Relaxed structures from a DFT study of the intrinsic stacking fault on (111) in a random zinc-blende Cd0.917Zn0.083Te alloy

They can include metastable forms and reference structures, such as a clean host or a free molecule. Learned potentials proposed many of the starting structures, and made any amorphous part.

The alloy (Cd66Te72Zn6), relaxed in r2SCAN:
144
Lattice="13.8299 -7.9847 0 0 15.9694 0 2.305 1.3308 22.6005" pbc="T T T"
Cd 13.815 5.308 0.426
Cd 2.294 9.361 0.442
Cd 4.594 13.312 0.419
Cd 9.221 -2.68 0.464
Cd 13.838 -2.665 0.463
Cd 2.329 1.344 0.482
Cd 6.957 1.382 0.472
Cd 11.464 1.377 0.532
Cd 4.655 5.324 0.466
Zn 9.214 5.269 0.518
Cd 6.938 9.269 0.482
Cd 11.508 9.259 0.485
Te 9.213 5.153 3.211
Te 9.207 -2.67 3.296
Te 13.804 -2.644 3.3
Te 2.346 1.351 3.315
Te 7.029 1.402 3.309
Te 4.603 5.31 3.298
Te 13.847 5.319 3.262
Te 2.279 9.348 3.282
Te 6.914 9.289 3.312
Te 11.524 9.282 3.317
Te 4.628 13.327 3.263
Te 11.378 1.407 3.373
Cd 13.837 -5.322 4.247
Cd 6.926 -1.278 4.233
Zn 9.18 2.659 4.243
Cd 13.775 2.666 4.243
Cd 6.959 6.594 4.196
Cd 11.483 6.579 4.19
Cd 2.298 6.673 4.227
Cd 4.608 10.661 4.246
Cd 2.317 14.643 4.24
Cd 11.489 -1.296 4.25
Cd 4.678 2.652 4.287
Cd 9.217 10.636 4.259
Te 9.082 2.592 6.951
Te 11.494 6.625 7.039
Te 6.928 6.655 7.036
Te 13.865 -5.34 7.085
Te 11.516 -1.331 7.087
Te 6.914 -1.187 7.078
Te 4.752 2.581 7.131
Te 13.795 2.646 7.077
Te 2.335 6.639 7.068
Te 4.619 10.687 7.086
Te 9.213 10.685 7.095
Te 2.311 14.632 7.077
Cd 13.839 -2.662 8.013
Cd 9.176 -2.607 8.045
Cd 2.366 1.328 8.038
Zn 6.944 1.316 7.989
Cd 11.435 1.355 7.99
Cd 9.195 5.249 7.979
Cd 4.651 5.284 8.007
Cd 13.817 5.321 8.007
Cd 2.306 9.319 8.009
Cd 6.916 9.309 8.026
Cd 11.522 9.304 8
Cd 4.652 13.362 8.046
Te 6.936 1.195 10.697
Te 13.8 -2.643 10.847
Te 11.5 1.358 10.839
Te 4.617 5.289 10.844
Te 9.217 5.287 10.816
Te 13.861 5.345 10.844
Te 2.319 9.34 10.845
Te 11.501 9.338 10.841
Te 9.094 -2.591 10.888
Te 2.335 1.352 10.876
Te 6.912 9.282 10.867
Te 4.74 13.382 10.887
Zn 6.92 -1.292 11.717
Cd 13.826 -5.316 11.785
Cd 11.472 -1.315 11.779
Cd 4.71 2.612 11.789
Cd 9.148 2.624 11.788
Cd 13.827 2.675 11.791
Cd 6.921 6.61 11.822
Cd 2.308 6.656 11.768
Cd 11.519 6.655 11.762
Cd 4.632 10.687 11.787
Cd 9.188 10.685 11.799
Cd 2.36 14.644 11.791
Te 6.915 -1.305 14.398
Te 13.852 -5.309 14.616
Te 11.508 -1.325 14.614
Te 4.765 2.706 14.643
Te 9.088 2.73 14.629
Te 13.822 2.683 14.629
Te 2.309 6.651 14.597
Te 11.516 6.663 14.594
Te 4.601 10.633 14.618
Te 9.193 10.645 14.634
Te 2.328 14.655 14.623
Te 6.916 6.505 14.664
Cd 4.666 0.006 15.541
Cd 9.173 0.024 15.491
Cd 13.83 0.002 15.545
Cd 2.376 3.977 15.522
Cd 11.472 3.991 15.53
Cd 4.635 7.952 15.547
Cd 13.829 7.988 15.547
Cd 6.885 12.045 15.516
Cd 11.523 -4.002 15.574
Zn 6.924 3.988 15.559
Cd 9.19 7.96 15.553
Cd 2.312 11.993 15.608
Te 6.934 3.978 18.235
Te 9.21 -0.012 18.326
Te 11.5 -4.025 18.412
Te 4.633 -0.139 18.386
Te 13.854 0 18.377
Te 2.324 3.96 18.356
Te 11.539 3.996 18.363
Te 4.594 7.994 18.378
Te 9.189 8.009 18.384
Te 13.826 7.984 18.38
Te 6.779 12.075 18.369
Te 2.405 12.063 18.451
Cd 9.169 -2.671 19.299
Cd 13.836 -2.683 19.304
Cd 2.347 1.285 19.294
Cd 6.903 1.327 19.275
Cd 11.52 1.319 19.282
Cd 4.643 5.306 19.268
Cd 9.215 5.326 19.302
Cd 2.308 9.366 19.344
Cd 6.881 9.385 19.291
Zn 4.608 13.319 19.3
Cd 13.841 5.328 19.353
Cd 11.517 9.274 19.391
Te 4.597 13.328 21.972
Te 9.219 -2.698 22.129
Te 13.835 -2.705 22.138
Te 2.328 1.336 22.127
Te 11.525 1.315 22.115
Te 6.953 1.368 22.114
Te 4.643 5.334 22.106
Te 6.904 9.329 22.125
Te 16.088 1.364 22.178
Te 9.336 5.394 22.152
Te 13.708 5.386 22.193
Te 11.525 9.132 22.235

The alloy (Cd66Te72Zn6), relaxed in r2SCAN:
144
Lattice="13.8299 -7.9847 0 0 15.9694 0 -2.305 1.3308 22.6018" pbc="T T T"
Cd 2.321 1.343 0.434
Cd 2.292 9.36 0.434
Cd -0.015 13.293 0.427
Cd 4.586 13.314 0.421
Cd 9.219 -2.678 0.464
Cd 6.948 1.385 0.516
Cd 11.471 1.374 0.521
Cd 0.008 5.308 0.471
Cd 4.657 5.323 0.468
Zn 9.214 5.28 0.508
Cd 6.935 9.271 0.489
Cd 11.513 9.262 0.491
Te 9.22 5.174 3.196
Te 9.215 -2.671 3.295
Te 4.612 -2.641 3.265
Te 2.336 1.349 3.264
Te -0.02 5.316 3.309
Te 4.608 5.309 3.301
Te 2.279 9.348 3.272
Te 6.914 9.289 3.321
Te 11.546 9.288 3.324
Te 0.027 13.307 3.264
Te 7.018 1.41 3.357
Te 11.397 1.404 3.361
Cd 2.313 -1.3 4.245
Cd 6.922 -1.297 4.231
Cd 11.502 -1.3 4.244
Zn 9.208 2.682 4.204
Cd 6.963 6.594 4.21
Cd 11.495 6.585 4.191
Cd 2.298 6.673 4.211
Cd 9.23 10.631 4.25
Cd 4.601 10.661 4.245
Cd 0.035 2.643 4.29
Cd 4.63 2.65 4.293
Cd -0.044 10.656 4.251
Te 9.184 2.666 6.893
Te 11.526 6.638 7.04
Te 9.258 -5.34 7.085
Te 6.904 -1.331 7.072
Te 11.552 -1.344 7.081
Te 2.305 -1.187 7.087
Te 0.144 2.579 7.137
Te 4.475 2.579 7.136
Te 6.904 6.63 7.054
Te 2.307 6.667 7.051
Te 0.008 10.685 7.088
Te 4.601 10.689 7.086
Cd 11.586 -6.67 8.023
Cd 9.221 -2.662 8.009
Zn 2.308 1.297 8.049
Cd 6.897 1.353 7.987
Cd 11.488 1.361 7.954
Cd 0.037 5.282 8.021
Cd 4.587 5.285 7.999
Cd 9.223 5.291 7.986
Cd 2.307 9.318 8.039
Cd 6.914 9.312 8
Cd 0.034 13.364 8.032
Cd 4.568 -2.607 8.051
Te 2.31 1.186 10.741
Te 9.186 -2.647 10.843
Te 6.917 1.358 10.837
Te 11.524 1.362 10.801
Te 4.605 5.3 10.836
Te 9.252 5.329 10.823
Te 6.886 9.339 10.841
Te 11.549 -6.642 10.865
Te 4.484 -2.589 10.893
Te 0.003 5.288 10.856
Te 2.299 9.287 10.877
Te 0.126 13.381 10.876
Zn 2.303 -1.306 11.733
Cd 9.215 -5.32 11.78
Cd 6.866 -1.314 11.78
Cd 11.52 -1.315 11.751
Cd 0.079 2.611 11.805
Cd 4.551 2.621 11.768
Cd 9.229 2.674 11.814
Cd 2.305 6.615 11.834
Cd 6.92 6.654 11.758
Cd 11.574 6.652 11.782
Cd 0.004 10.686 11.769
Cd 4.578 10.688 11.807
Te 2.302 -1.314 14.41
Te 9.24 -5.309 14.612
Te 6.896 -1.325 14.615
Te 11.523 -1.327 14.584
Te 4.479 2.727 14.618
Te 9.212 2.684 14.643
Te 6.909 6.66 14.591
Te 11.545 6.669 14.616
Te -0.017 10.632 14.604
Te 4.582 10.641 14.641
Te 0.149 2.707 14.655
Te 2.303 6.506 14.673
Cd 11.589 -3.998 15.518
Cd 0.052 0.002 15.54
Cd 4.561 0.025 15.491
Cd 6.856 3.99 15.532
Cd 0.019 7.955 15.542
Cd 9.219 7.989 15.544
Cd 2.268 12.034 15.519
Cd 9.217 0 15.552
Zn 2.317 3.984 15.556
Cd 11.535 4.012 15.611
Cd 4.583 7.954 15.555
Cd 6.912 11.967 15.575
Te 2.329 3.976 18.233
Te 4.606 -0.015 18.327
Te 11.546 -4.021 18.352
Te 9.241 0.002 18.383
Te 6.931 3.995 18.366
Te -0.013 7.998 18.372
Te 4.585 8.004 18.388
Te 9.215 7.983 18.375
Te 6.892 11.947 18.412
Te 2.17 12.071 18.371
Te 0.027 15.83 18.386
Te 11.628 4.077 18.454
Cd 9.229 -2.682 19.306
Cd 2.3 1.325 19.274
Cd 6.908 1.321 19.296
Cd 11.531 1.377 19.344
Cd 0.037 5.309 19.257
Cd 4.607 5.321 19.311
Cd 11.566 9.27 19.279
Cd 2.276 9.382 19.292
Zn 0 13.319 19.299
Cd 4.559 13.296 19.303
Cd 9.234 5.329 19.353
Cd 6.91 9.277 19.392
Te -0.016 13.328 21.971
Te 11.538 -6.654 22.112
Te 9.222 -2.704 22.139
Te 6.903 1.322 22.131
Te 2.35 1.368 22.114
Te 0.034 5.341 22.095
Te 2.295 9.327 22.127
Te 4.604 13.273 22.135
Te 11.48 1.353 22.178
Te 4.727 5.389 22.161
Te 9.097 5.387 22.192
Te 6.916 9.143 22.235

The alloy (Cd66Te72Zn6), relaxed in r2SCAN:
144
Lattice="13.8299 -7.9847 0 0 15.9694 0 0 -2.6616 22.6015" pbc="T T T"
Cd 4.591 -2.655 0.385
Cd 13.819 5.308 0.436
Cd 2.297 9.36 0.439
Cd 9.217 -2.678 0.474
Cd 2.321 1.328 0.481
Cd 6.958 1.369 0.516
Cd 11.475 1.373 0.515
Cd 0.013 5.317 0.466
Cd 4.657 5.329 0.452
Zn 9.211 5.276 0.512
Cd 6.933 9.269 0.487
Cd 11.504 9.259 0.481
Te 4.624 -2.641 3.226
Te 9.213 5.173 3.202
Te 11.522 -6.686 3.313
Te 9.202 -2.665 3.307
Te 13.813 -2.643 3.304
Te 2.332 1.324 3.314
Te 4.606 5.333 3.283
Te 6.906 9.293 3.317
Te 2.289 9.353 3.278
Te 0.033 13.311 3.275
Te 7.036 1.382 3.357
Te 11.401 1.405 3.354
Cd 11.493 -1.295 4.243
Cd 0.006 2.66 4.246
Cd 4.655 2.668 4.23
Zn 9.213 2.678 4.205
Cd 13.789 2.669 4.244
Cd 6.959 6.602 4.218
Cd 11.492 6.582 4.189
Cd 2.303 6.683 4.236
Cd 4.606 10.685 4.244
Cd 9.215 -5.334 4.253
Cd 2.342 -1.347 4.282
Cd 6.902 -1.317 4.276
Te 9.195 2.664 6.894
Te 11.552 6.625 7.037
Te 9.213 -5.325 7.089
Te 2.446 -1.416 7.128
Te 6.774 -1.409 7.125
Te 11.487 -1.341 7.08
Te 0.027 2.645 7.084
Te 4.608 2.672 7.064
Te 2.316 6.697 7.079
Te 6.919 6.685 7.062
Te 0.007 10.642 7.079
Te 4.612 10.794 7.088
Cd 11.528 -6.675 7.997
Zn 4.61 -2.69 8.05
Cd 9.16 -2.656 8.041
Cd 2.337 1.281 8.021
Cd 6.92 1.31 7.959
Cd 11.485 1.352 7.965
Cd 0.002 5.334 8.008
Cd 4.618 5.334 8.025
Cd 9.222 5.301 7.98
Cd 2.35 9.368 8.044
Cd 6.873 9.357 8.035
Cd 0.05 13.311 8.024
Te 4.613 -2.805 10.741
Te 11.493 -6.645 10.835
Te 6.926 1.312 10.804
Te 11.542 1.358 10.811
Te 0.014 5.347 10.845
Te 9.194 5.339 10.82
Te 9.205 -2.645 10.88
Te 2.313 1.294 10.856
Te 4.608 5.296 10.866
Te 2.429 9.388 10.886
Te 6.786 9.381 10.881
Te 0.023 13.33 10.864
Zn 4.61 10.67 11.731
Cd 9.168 -5.327 11.786
Cd 13.826 -5.324 11.764
Cd 2.385 -1.38 11.81
Cd 6.843 -1.355 11.773
Cd 11.53 -1.303 11.793
Cd 4.624 2.621 11.814
Cd 9.22 2.668 11.776
Cd 2.325 6.694 11.789
Cd 6.888 6.69 11.795
Cd 11.515 6.654 11.778
Cd 0.041 10.651 11.772
Te 4.61 10.664 14.408
Te 9.201 -5.323 14.62
Te 13.828 -5.327 14.594
Te 6.781 -1.258 14.621
Te 11.518 -1.305 14.63
Te 9.213 2.669 14.602
Te 2.295 6.637 14.619
Te 6.892 6.646 14.632
Te 11.545 6.664 14.61
Te 0.021 10.66 14.608
Te 2.453 -1.286 14.659
Te 4.611 2.512 14.657
Cd 6.868 -3.963 15.487
Cd 11.522 -3.987 15.544
Cd 0.062 -0.014 15.527
Cd 9.165 -0.004 15.534
Cd 2.328 3.954 15.542
Cd 11.529 3.994 15.547
Cd 4.583 8.043 15.516
Cd 2.357 11.977 15.539
Zn 4.619 -0.003 15.559
Cd 6.883 3.962 15.556
Cd 0.009 8.004 15.606
Cd 9.218 7.969 15.578
Te 4.631 -0.009 18.235
Te 6.907 -4.001 18.324
Te 11.547 -3.987 18.377
Te 0.017 -0.028 18.361
Te 9.237 0.006 18.368
Te 2.292 3.999 18.373
Te 6.886 4.012 18.387
Te 11.522 3.994 18.379
Te 9.199 7.954 18.413
Te 0.1 8.073 18.448
Te 4.476 8.085 18.368
Te 2.33 11.84 18.385
Cd 11.531 -6.668 19.312
Cd 4.601 -2.66 19.272
Cd 9.213 -2.67 19.289
Cd 2.338 1.313 19.274
Cd 6.912 1.329 19.316
Cd 0.007 5.373 19.336
Cd 4.578 5.395 19.283
Zn 2.302 9.328 19.295
Cd 6.868 9.309 19.295
Cd 0.043 13.263 19.29
Cd 11.539 1.34 19.357
Cd 9.212 5.283 19.388
Te 2.286 9.333 21.966
Te 11.527 -6.694 22.146
Te 9.217 -2.677 22.123
Te 4.652 -2.617 22.112
Te 2.339 1.332 22.113
Te 4.599 5.338 22.116
Te 6.918 9.277 22.125
Te 0.015 13.307 22.123
Te 13.791 -2.635 22.17
Te 7.032 1.386 22.166
Te 11.405 1.396 22.197
Te 9.215 5.144 22.231

The alloy (Cd66Te72Zn6), relaxed in r2SCAN:
144
Lattice="13.8299 -7.9847 0 0 15.9694 0 -2.305 1.3308 22.603" pbc="T T T"
Cd 2.295 9.355 0.425
Cd -0.008 13.295 0.441
Cd 4.594 13.311 0.41
Cd 9.212 -2.673 0.495
Cd 2.325 1.341 0.461
Cd 6.958 1.379 0.503
Cd 11.478 1.375 0.517
Cd 0.008 5.317 0.453
Cd 4.66 5.315 0.48
Zn 9.219 5.281 0.503
Cd 6.938 9.264 0.485
Cd 11.505 9.26 0.467
Te 9.223 5.181 3.191
Te 9.188 -2.65 3.33
Te 4.622 -2.648 3.254
Te 2.33 1.35 3.292
Te 7.037 1.405 3.343
Te -0.03 5.34 3.289
Te 4.609 5.297 3.314
Te 2.278 9.34 3.263
Te 6.913 9.281 3.315
Te 11.513 9.287 3.298
Te 0.032 13.312 3.28
Te 11.406 1.407 3.356
Cd 2.333 -1.313 4.248
Cd 11.496 -1.291 4.248
Cd -0.006 2.66 4.226
Zn 9.218 2.688 4.188
Cd 6.962 6.589 4.212
Cd 11.495 6.594 4.19
Cd 2.298 6.669 4.21
Cd 9.215 10.641 4.248
Cd -0.036 10.653 4.246
Cd 4.6 10.654 4.226
Cd 6.89 -1.277 4.278
Cd 4.656 2.631 4.288
Te 9.218 2.686 6.867
Te 2.309 6.63 7.045
Te 11.556 6.664 7.033
Te 9.197 -5.304 7.078
Te 2.425 -1.259 7.087
Te 11.5 -1.313 7.082
Te 6.766 -1.245 7.123
Te 4.612 2.499 7.128
Te -0.012 2.65 7.057
Te 6.923 6.614 7.052
Te 4.597 10.645 7.06
Te 0.034 10.664 7.077
Cd 9.163 0.053 7.949
Cd 11.504 3.984 7.948
Cd 11.521 -3.989 8.026
Cd 6.883 -3.947 8.005
Cd 0.054 -0.012 8.029
Zn 4.576 -0.013 8.049
Cd 6.917 3.93 7.982
Cd 2.324 3.951 7.975
Cd 0.011 7.983 8.017
Cd 4.615 7.969 8.002
Cd 9.229 7.978 7.995
Cd 2.33 12.038 8.036
Te 4.482 -0.058 10.743
Te 6.915 -3.993 10.84
Te 9.191 0.012 10.798
Te 2.303 3.998 10.809
Te 6.894 3.957 10.827
Te 11.505 3.985 10.792
Te 4.596 8.012 10.845
Te 9.248 7.97 10.832
Te 11.57 -4.02 10.863
Te 0.123 -0.059 10.879
Te 0.022 8.008 10.855
Te 2.301 12.126 10.879
Zn 2.322 -1.314 11.729
Cd 6.851 -1.306 11.732
Cd 11.516 -1.322 11.748
Cd 9.231 -5.327 11.781
Cd 0.057 2.623 11.838
Cd 4.57 2.611 11.768
Cd 9.218 2.661 11.806
Cd 2.314 6.636 11.824
Cd 6.912 6.644 11.753
Cd 11.576 6.641 11.771
Cd 0.007 10.696 11.77
Cd 4.578 10.693 11.797
Te 2.322 -1.324 14.415
Te 9.238 -5.309 14.617
Te 6.891 -1.316 14.579
Te 11.517 -1.331 14.587
Te 4.491 2.726 14.623
Te 9.219 2.687 14.64
Te 6.913 6.657 14.593
Te 11.555 6.673 14.609
Te -0.007 10.633 14.608
Te 4.579 10.633 14.636
Te 0.139 2.712 14.686
Te 2.302 6.502 14.666
Cd 11.576 -3.995 15.543
Cd 0.068 -0.003 15.538
Cd 4.571 0.026 15.501
Cd 9.208 0.001 15.541
Cd 6.865 3.99 15.542
Cd 0.017 7.951 15.538
Cd 9.224 7.986 15.543
Cd 2.277 12.03 15.534
Zn 2.323 3.982 15.556
Cd 11.543 4.016 15.605
Cd 4.583 7.947 15.552
Cd 6.904 11.979 15.555
Te 2.332 3.978 18.235
Te 4.606 -0.014 18.334
Te 11.539 -4.017 18.374
Te 9.237 0.002 18.373
Te 6.935 3.998 18.375
Te 11.629 4.081 18.447
Te -0.014 7.993 18.368
Te 4.582 8.003 18.383
Te 9.219 7.985 18.374
Te 6.89 11.952 18.396
Te 2.172 12.069 18.383
Te 0.029 15.829 18.385
Cd 9.217 -2.676 19.314
Cd 2.298 1.328 19.277
Cd 6.91 1.322 19.297
Cd 11.528 1.379 19.326
Cd 0.039 5.308 19.265
Cd 4.609 5.323 19.315
Cd 11.571 9.268 19.287
Cd 2.274 9.376 19.295
Zn -0.001 13.32 19.303
Cd 4.564 13.296 19.306
Cd 9.239 5.333 19.357
Cd 6.909 9.281 19.372
Te -0.014 13.327 21.974
Te 11.544 -6.654 22.12
Te 9.211 -2.696 22.147
Te 6.914 1.317 22.131
Te 2.35 1.369 22.117
Te 0.037 5.335 22.105
Te 2.297 9.317 22.129
Te 4.614 13.268 22.138
Te 11.482 1.358 22.159
Te 4.73 5.387 22.164
Te 9.106 5.39 22.196
Te 6.913 9.138 22.216

The alloy (Cd66Te72Zn6), relaxed in r2SCAN:
144
Lattice="13.8299 -7.9847 0 0 15.9694 0 0 -2.6616 22.6037" pbc="T T T"
Cd 4.59 -2.652 0.402
Cd 13.82 5.313 0.442
Cd 2.292 9.357 0.425
Cd 9.214 -2.674 0.483
Cd 2.322 1.341 0.471
Cd 6.958 1.381 0.505
Cd 11.478 1.378 0.515
Cd 0.009 5.321 0.457
Cd 4.657 5.319 0.475
Zn 9.215 5.28 0.504
Cd 6.94 9.268 0.475
Cd 11.501 9.266 0.478
Te 4.621 -2.643 3.245
Te 9.22 5.177 3.193
Te 11.515 -6.677 3.31
Te 9.198 -2.658 3.317
Te 13.81 -2.642 3.294
Te 2.328 1.341 3.302
Te 7.039 1.4 3.345
Te 4.609 5.301 3.308
Te 2.278 9.335 3.264
Te 6.921 9.279 3.304
Te 0.032 13.314 3.281
Te 11.408 1.411 3.355
Cd 11.498 -1.289 4.235
Cd 0 2.666 4.238
Zn 9.219 2.685 4.196
Cd 13.797 2.671 4.247
Cd 6.961 6.591 4.212
Cd 11.49 6.592 4.183
Cd 2.306 6.669 4.229
Cd 4.607 10.655 4.195
Cd 9.211 -5.327 4.26
Cd 2.333 -1.323 4.268
Cd 6.902 -1.29 4.263
Cd 4.656 2.637 4.274
Te 9.219 2.684 6.878
Te 11.543 6.662 7.026
Te 4.612 10.648 7.026
Te 9.18 -5.296 7.092
Te 13.824 -5.319 7.072
Te 2.429 -1.272 7.108
Te 6.785 -1.265 7.107
Te 11.498 -1.306 7.067
Te 4.612 2.515 7.11
Te 2.324 6.635 7.067
Te 6.914 6.623 7.051
Te 0.041 10.675 7.078
Cd 11.511 -3.977 8.014
Cd 0.042 -0.011 8.004
Zn 4.605 -0.005 7.989
Cd 9.164 0.047 7.957
Cd 6.915 3.939 7.979
Cd 2.334 3.955 8.016
Cd 11.507 3.986 7.956
Cd 0.008 7.99 7.995
Cd 4.623 7.998 8.021
Cd 9.222 7.981 7.993
Cd 2.358 12.013 8.05
Cd 6.864 -3.952 8.052
Te 4.603 0.004 10.664
Te 11.499 -3.996 10.85
Te 0.04 -0.037 10.846
Te 9.184 -0.011 10.809
Te 13.827 -0.002 10.831
Te 6.905 4.012 10.824
Te 11.537 3.972 10.799
Te 9.22 7.976 10.831
Te 6.789 -4.046 10.898
Te 2.326 4.015 10.854
Te 4.613 8.135 10.868
Te 2.431 11.919 10.894
Cd 9.173 -5.328 11.785
Cd 2.381 -1.351 11.801
Cd 6.849 -1.332 11.764
Cd 11.509 -1.318 11.787
Cd 4.62 2.616 11.774
Cd 0.004 2.653 11.759
Cd 9.214 2.66 11.767
Cd 11.531 6.637 11.77
Cd 2.335 6.701 11.783
Cd 6.883 6.69 11.788
Cd 0.038 10.652 11.769
Zn 4.61 10.652 11.774
Te 4.61 10.638 14.45
Te 9.197 -5.321 14.622
Te 13.825 -5.33 14.596
Te 6.787 -1.252 14.62
Te 11.515 -1.305 14.629
Te 4.609 2.498 14.627
Te 9.218 2.668 14.6
Te 2.297 6.632 14.618
Te 6.883 6.636 14.629
Te 11.546 6.664 14.607
Te 0.024 10.671 14.608
Te 2.453 -1.275 14.656
Cd 6.866 -3.957 15.491
Cd 11.52 -3.987 15.545
Cd 0.059 -0.013 15.535
Cd 9.168 -0.001 15.542
Cd 2.333 3.945 15.531
Cd 6.877 3.948 15.542
Cd 2.361 11.987 15.541
Zn 4.622 -0.005 15.559
Cd 11.529 3.997 15.55
Cd 0.01 8.008 15.595
Cd 4.581 8.019 15.552
Cd 9.211 7.966 15.567
Te 4.632 -0.012 18.234
Te 6.909 -4 18.329
Te 11.546 -3.991 18.376
Te 0.015 -0.031 18.367
Te 9.238 0.004 18.375
Te 2.295 3.995 18.363
Te 6.883 4.007 18.375
Te 11.523 3.991 18.379
Te 9.195 7.952 18.405
Te 0.103 8.072 18.44
Te 4.477 8.073 18.395
Te 2.33 11.841 18.388
Cd 11.526 -6.671 19.31
Cd 4.601 -2.662 19.277
Cd 9.215 -2.673 19.296
Cd 2.339 1.313 19.269
Cd 6.912 1.329 19.313
Cd 0.009 5.371 19.323
Cd 4.578 5.378 19.298
Zn 2.3 9.328 19.3
Cd 6.87 9.309 19.301
Cd 0.042 13.261 19.297
Cd 11.544 1.337 19.356
Cd 9.209 5.28 19.376
Te 2.287 9.337 21.972
Te 11.521 -6.688 22.144
Te 9.218 -2.673 22.13
Te 4.652 -2.616 22.117
Te 2.34 1.342 22.108
Te 4.601 5.328 22.13
Te 6.916 9.281 22.133
Te 0.014 13.312 22.129
Te 13.787 -2.633 22.157
Te 7.032 1.396 22.163
Te 11.41 1.4 22.196
Te 9.22 5.145 22.219

The alloy (Cd66Te72Zn6), relaxed in r2SCAN:
144
Lattice="13.8299 -7.9847 0 0 15.9694 0 2.305 1.3308 22.6024" pbc="T T T"
Cd 2.295 9.355 0.435
Cd 4.586 13.311 0.409
Cd 9.214 -2.677 0.483
Cd 13.834 -2.662 0.458
Cd 2.321 1.338 0.468
Cd 6.955 1.382 0.498
Cd 11.474 1.374 0.506
Cd 4.655 5.317 0.481
Zn 9.218 5.277 0.5
Cd 13.823 5.313 0.453
Cd 6.938 9.265 0.473
Cd 11.501 9.261 0.478
Te 9.227 5.173 3.188
Te 9.2 -2.659 3.317
Te 13.803 -2.634 3.295
Te 2.329 1.346 3.299
Te 7.039 1.409 3.337
Te 11.408 1.407 3.345
Te 4.608 5.298 3.315
Te 13.872 5.336 3.294
Te 2.286 9.338 3.274
Te 6.92 9.282 3.303
Te 11.519 9.288 3.31
Te 4.619 13.322 3.252
Cd 13.83 -5.313 4.229
Cd 6.902 -1.281 4.239
Zn 9.224 2.68 4.19
Cd 13.792 2.669 4.235
Cd 6.968 6.591 4.194
Cd 11.492 6.589 4.192
Cd 2.303 6.668 4.231
Cd 4.614 10.654 4.225
Cd 11.493 -1.285 4.251
Cd 4.655 2.631 4.284
Cd 9.215 10.639 4.254
Cd 2.345 14.66 4.283
Te 9.228 2.668 6.872
Te 6.93 6.618 7.03
Te 11.539 6.654 7.036
Te 13.825 -5.313 7.061
Te 6.788 -1.253 7.081
Te 11.486 -1.302 7.084
Te 4.612 2.499 7.123
Te 13.852 2.679 7.065
Te 2.313 6.625 7.069
Te 4.624 10.645 7.059
Te 9.185 10.664 7.086
Te 2.447 14.719 7.125
Cd 6.922 3.933 7.937
Cd 11.51 -3.982 8.007
Zn 4.638 -0.012 8.045
Cd 9.148 0.045 7.989
Cd 13.833 0.003 8.009
Cd 2.337 3.947 8.022
Cd 11.499 3.977 7.973
Cd 4.631 7.968 7.999
Cd 9.22 7.977 8.012
Cd 13.868 7.98 7.988
Cd 2.334 12.018 8
Cd 6.89 12.044 8.034
Te 4.733 -0.056 10.74
Te 11.525 -3.996 10.842
Te 9.09 -0.042 10.849
Te 13.806 -0.009 10.846
Te 6.922 3.991 10.777
Te 11.479 3.956 10.819
Te 4.635 8.007 10.84
Te 13.85 7.967 10.828
Te 2.296 11.976 10.834
Te 2.351 3.959 10.861
Te 9.201 8.011 10.852
Te 6.914 12.13 10.877
Zn 6.897 -1.305 11.717
Cd 2.378 14.656 11.741
Cd 13.839 -5.332 11.779
Cd 11.463 -1.323 11.772
Cd 4.675 2.602 11.792
Cd 9.168 2.634 11.818
Cd 13.812 2.665 11.79
Cd 6.916 6.624 11.811
Cd 11.517 6.639 11.755
Cd 2.316 6.652 11.764
Cd 4.633 10.691 11.778
Cd 9.189 10.691 11.801
Te 6.902 -1.322 14.405
Te 13.848 -5.308 14.615
Te 11.497 -1.321 14.611
Te 4.752 2.704 14.65
Te 13.823 2.69 14.631
Te 2.301 6.649 14.599
Te 11.522 6.659 14.593
Te 4.601 10.624 14.614
Te 9.183 10.637 14.639
Te 2.34 14.668 14.585
Te 9.099 2.735 14.658
Te 6.91 6.497 14.656
Cd 9.159 0.02 15.492
Cd 13.821 0.006 15.543
Cd 2.366 3.978 15.533
Cd 4.63 7.944 15.546
Cd 9.188 7.947 15.547
Cd 13.839 7.985 15.534
Cd 6.877 12.034 15.533
Cd 11.514 -4.001 15.567
Cd 4.666 0.005 15.55
Zn 6.918 3.983 15.559
Cd 11.483 3.997 15.554
Cd 2.32 12.01 15.586
Te 6.931 3.979 18.236
Te 9.209 -0.014 18.328
Te 11.501 -4.021 18.405
Te 4.635 -0.138 18.392
Te 13.849 0.003 18.375
Te 2.321 3.963 18.366
Te 11.545 4 18.384
Te 4.598 7.992 18.374
Te 9.191 8.003 18.379
Te 13.831 7.983 18.367
Te 2.409 12.069 18.433
Te 6.78 12.071 18.383
Cd 9.172 -2.672 19.305
Cd 13.832 -2.677 19.309
Cd 2.345 1.284 19.293
Cd 6.906 1.329 19.279
Cd 11.516 1.318 19.289
Cd 4.642 5.308 19.274
Cd 9.212 5.324 19.31
Cd 2.31 9.37 19.323
Cd 6.885 9.378 19.294
Zn 4.605 13.318 19.302
Cd 13.854 5.334 19.358
Cd 11.52 9.274 19.372
Te 4.589 13.325 21.975
Te 9.218 -2.698 22.135
Te 13.825 -2.699 22.143
Te 2.319 1.331 22.126
Te 11.518 1.315 22.124
Te 6.955 1.37 22.119
Te 4.641 5.334 22.112
Te 6.904 9.318 22.128
Te 9.335 5.39 22.16
Te 13.72 5.392 22.197
Te 11.525 9.136 22.215
Te 2.263 9.346 22.157
